Relaxed structures from a DFT study of these cases:
- cleavage on the (111) plane of CdTe (F-43m)
- the (111) surface of CdTe (F-43m)

They can include metastable forms, forms that only their symmetry keeps from distorting, and reference structures, such as a clean host or a free molecule. Many lattices were held, and may come from another functional. Learned potentials proposed many of the starting structures, and made any amorphous part.

A slab (5 Cd and 5 Te atoms), relaxed in r2SCAN with the first 2 atoms held:
10
Lattice="4.6341 0 0 2.317 4.0132 0 0 0 28.6" pbc="T T F"
Te 0 0 13.817
Cd 2.317 1.338 14.763
Te 2.317 1.338 6.152
Cd 4.634 2.675 7.074
Te 4.634 2.675 10.029
Cd 0 0 10.861
Te 2.317 1.338 17.707
Cd 4.634 2.675 18.544
Te 4.634 2.675 21.541
Cd 0 0 22.134

A slab (5 Cd and 5 Te atoms), relaxed in r2SCAN with the first 2 atoms held:
10
Lattice="4.6341 0 0 2.317 4.0132 0 0 0 28.6" pbc="T T F"
Te 0 0 13.817
Cd 2.317 1.338 14.763
Te 2.322 1.335 6.143
Cd 4.642 2.673 7.069
Te 4.63 2.677 10.027
Cd 4.629 0.001 10.857
Te 2.319 1.346 17.707
Cd 4.636 2.685 18.609
Cd 2.321 3.948 20.875
Te 4.637 2.61 21.617

A slab (20 Cd and 20 Te atoms), relaxed in r2SCAN with the first 8 atoms held:
40
Lattice="9.2681 0 0 4.6341 8.0264 0 0 0 28.6" pbc="T T F"
Te 0 0 13.817
Te 4.634 0 13.817
Te 2.317 4.013 13.817
Te 6.951 4.013 13.817
Cd 2.317 1.338 14.763
Cd 6.951 1.338 14.763
Cd 4.634 5.351 14.763
Cd 9.268 5.351 14.763
Te 2.316 1.336 6.133
Te 6.95 1.336 6.133
Te 4.633 5.349 6.133
Te 9.267 5.349 6.133
Cd 4.633 2.674 7.061
Cd 9.267 2.674 7.061
Cd 6.95 6.687 7.061
Cd 11.584 6.687 7.061
Te 4.633 2.673 10.023
Te 9.267 2.673 10.023
Te 6.95 6.686 10.023
Te 11.584 6.686 10.023
Cd 2.316 4.01 10.852
Cd 6.95 4.01 10.852
Cd 4.633 8.024 10.852
Cd 9.267 8.024 10.852
Te 2.314 1.344 17.714
Te 6.948 1.344 17.714
Te 4.631 5.357 17.714
Te 9.266 5.357 17.714
Cd 4.631 2.683 18.61
Cd 9.265 2.683 18.61
Cd 6.948 6.696 18.61
Cd 11.582 6.696 18.61
Cd 2.331 3.948 20.863
Cd 6.965 3.948 20.863
Cd 4.648 7.961 20.863
Cd 9.282 7.961 20.863
Te 4.648 2.611 21.633
Te 9.282 2.611 21.633
Te 6.965 6.624 21.633
Te 11.599 6.624 21.633

A slab (20 Cd and 20 Te atoms), relaxed in r2SCAN with the first 16 atoms held:
40
Lattice="9.2681 0 0 4.6341 8.0264 0 0 0 32.4" pbc="T T F"
Te 0 0 13.817
Te 4.634 0 13.817
Te 2.317 4.013 13.817
Te 6.951 4.013 13.817
Cd 2.317 1.338 14.763
Cd 6.951 1.338 14.763
Cd 4.634 5.351 14.763
Cd 9.268 5.351 14.763
Te 2.317 1.338 17.601
Te 6.951 1.338 17.601
Te 4.634 5.351 17.601
Te 9.268 5.351 17.601
Cd 4.634 2.675 18.547
Cd 9.268 2.675 18.547
Cd 6.951 6.689 18.547
Cd 11.585 6.689 18.547
Te 9.051 7.902 5.769
Cd 7.545 7.03 7.733
Cd 5.665 0.588 8.074
Te 9.275 2.679 9.696
Te 4.662 2.596 9.927
Te 11.532 6.751 9.932
Te 6.788 6.592 10.263
Cd 11.453 3.933 10.922
Cd 9.086 0.209 10.984
Cd 7.041 3.747 10.984
Cd 9.199 7.988 11.064
Te 4.557 2.744 21.367
Te 9.005 2.738 21.391
Te 11.681 6.48 21.369
Te 7.242 6.89 21.411
Cd 4.724 8.011 21.697
Cd 5.138 0.214 22.515
Cd 11.41 3.79 22.534
Cd 6.655 4.317 22.452
Cd 8.197 2.354 24.97
Te 6.134 0.324 25.145
Te 10.963 3.294 25.235
Te 6.447 4.586 25.218
Cd 4.433 2.564 25.274

A slab (10 Cd and 10 Te atoms), relaxed in r2SCAN with the first 4 atoms held:
20
Lattice="4.6341 0 0 0 8.0264 0 0 0 28.6" pbc="T T F"
Te 0 0 13.817
Te 2.317 4.013 13.817
Cd 2.317 1.338 14.763
Cd 0 5.351 14.763
Te 2.315 1.331 6.147
Te 4.632 5.344 6.147
Cd 4.632 2.674 7.069
Cd 2.315 6.687 7.069
Te 4.633 2.673 10.029
Te 2.316 6.686 10.029
Cd 2.316 4.011 10.857
Cd 4.633 8.025 10.857
Te 2.311 1.339 17.708
Te 4.628 5.353 17.708
Cd 4.627 2.678 18.605
Cd 2.31 6.691 18.605
Cd 2.333 3.925 20.871
Cd 0.016 7.938 20.871
Te 0.016 2.587 21.619
Te 2.333 6.6 21.619

A slab (10 Cd and 10 Te atoms), relaxed in r2SCAN with the first 4 atoms held:
20
Lattice="4.6341 0 0 0 8.0264 0 0 0 28.6" pbc="T T F"
Te 0 0 13.817
Te 2.317 4.013 13.817
Cd 2.317 1.338 14.763
Cd 0 5.351 14.763
Te 2.324 1.348 6.147
Te 0.007 5.362 6.147
Cd 0.007 2.691 7.007
Cd 2.324 6.704 7.007
Te 0.006 2.682 10.022
Te 2.323 6.695 10.022
Cd 0.006 0.007 10.801
Cd 2.323 4.02 10.801
Te 2.302 1.321 17.784
Te 4.619 5.334 17.784
Cd 4.619 2.657 18.707
Cd 2.302 6.67 18.707
Cd 2.312 1.311 20.913
Cd 4.629 5.324 20.913
Te 4.629 2.648 21.717
Te 2.312 6.661 21.717

A slab (20 Cd and 20 Te atoms), relaxed in r2SCAN with the first 12 atoms held:
40
Lattice="9.2681 0 0 4.6341 8.0264 0 0 0 31.4" pbc="T T F"
Cd 0 0 13.817
Cd 4.634 0 13.817
Cd 2.317 4.013 13.817
Cd 6.951 4.013 13.817
Te 0 0 16.655
Te 4.634 0 16.655
Te 2.317 4.013 16.655
Te 6.951 4.013 16.655
Cd 2.317 1.338 17.601
Cd 6.951 1.338 17.601
Cd 4.634 5.351 17.601
Cd 9.268 5.351 17.601
Cd 2.33 4.035 7.997
Te 6.954 1.337 8.846
Te 2.32 1.438 9.043
Te 4.569 5.309 9.075
Te 9.348 5.31 9.058
Cd 6.962 6.705 9.868
Cd 4.799 2.573 10.109
Cd 9.107 2.585 10.104
Cd 11.593 6.881 10.11
Te 6.952 6.691 12.739
Te 4.637 2.674 12.921
Te 9.266 2.675 12.918
Te 11.585 6.693 12.922
Te 2.315 1.339 20.43
Te 6.951 1.341 20.426
Te 4.631 5.357 20.43
Te 9.264 5.355 20.467
Cd 4.631 2.681 21.366
Cd 9.269 2.661 21.43
Cd 6.929 6.703 21.435
Cd 11.599 6.703 21.43
Te 4.633 2.685 24.234
Te 9.267 2.407 24.269
Cd 7.132 4.125 24.295
Cd 11.4 4.126 24.287
Te 6.714 6.832 24.274
Te 11.819 6.834 24.267
Cd 9.266 7.832 24.29
